Relaxed structures: NaSrLaBr6

In NaSrLaBr6, every Sr atom was replaced by Ca or Ba. Each began in the structure of NaSrLaBr6, and the atoms and the lattice relaxed within its symmetry.

NaBaLaBr6 (P3), relaxed in PBEsol:
{"group": "P3", "cell": {"a": 8.074, "c": 4.703}, "sites": [["Ba", "1b", "1/3", "2/3", 0.2404], ["Br", "3d", 0.0656, 0.6979, 0.7406], ["Br", "3d", 0.3953, 0.0973, 0.2408], ["La", "1c", "2/3", "1/3", 0.743], ["Na", "1a", 0, 0, 0.0158]]}

NaCaLaBr6 (P3), held on the lattice of NaSrLaBr6, relaxed in r2SCAN:
{"group": "P3", "cell": {"a": 8.07, "c": 4.693}, "sites": [["Br", "3d", 0.0815, 0.6935, 0.7462], ["Br", "3d", 0.3879, 0.0869, 0.2452], ["Ca", "1b", "1/3", "2/3", 0.2405], ["La", "1c", "2/3", "1/3", 0.7474], ["Na", "1a", 0, 0, 0.9816]]}
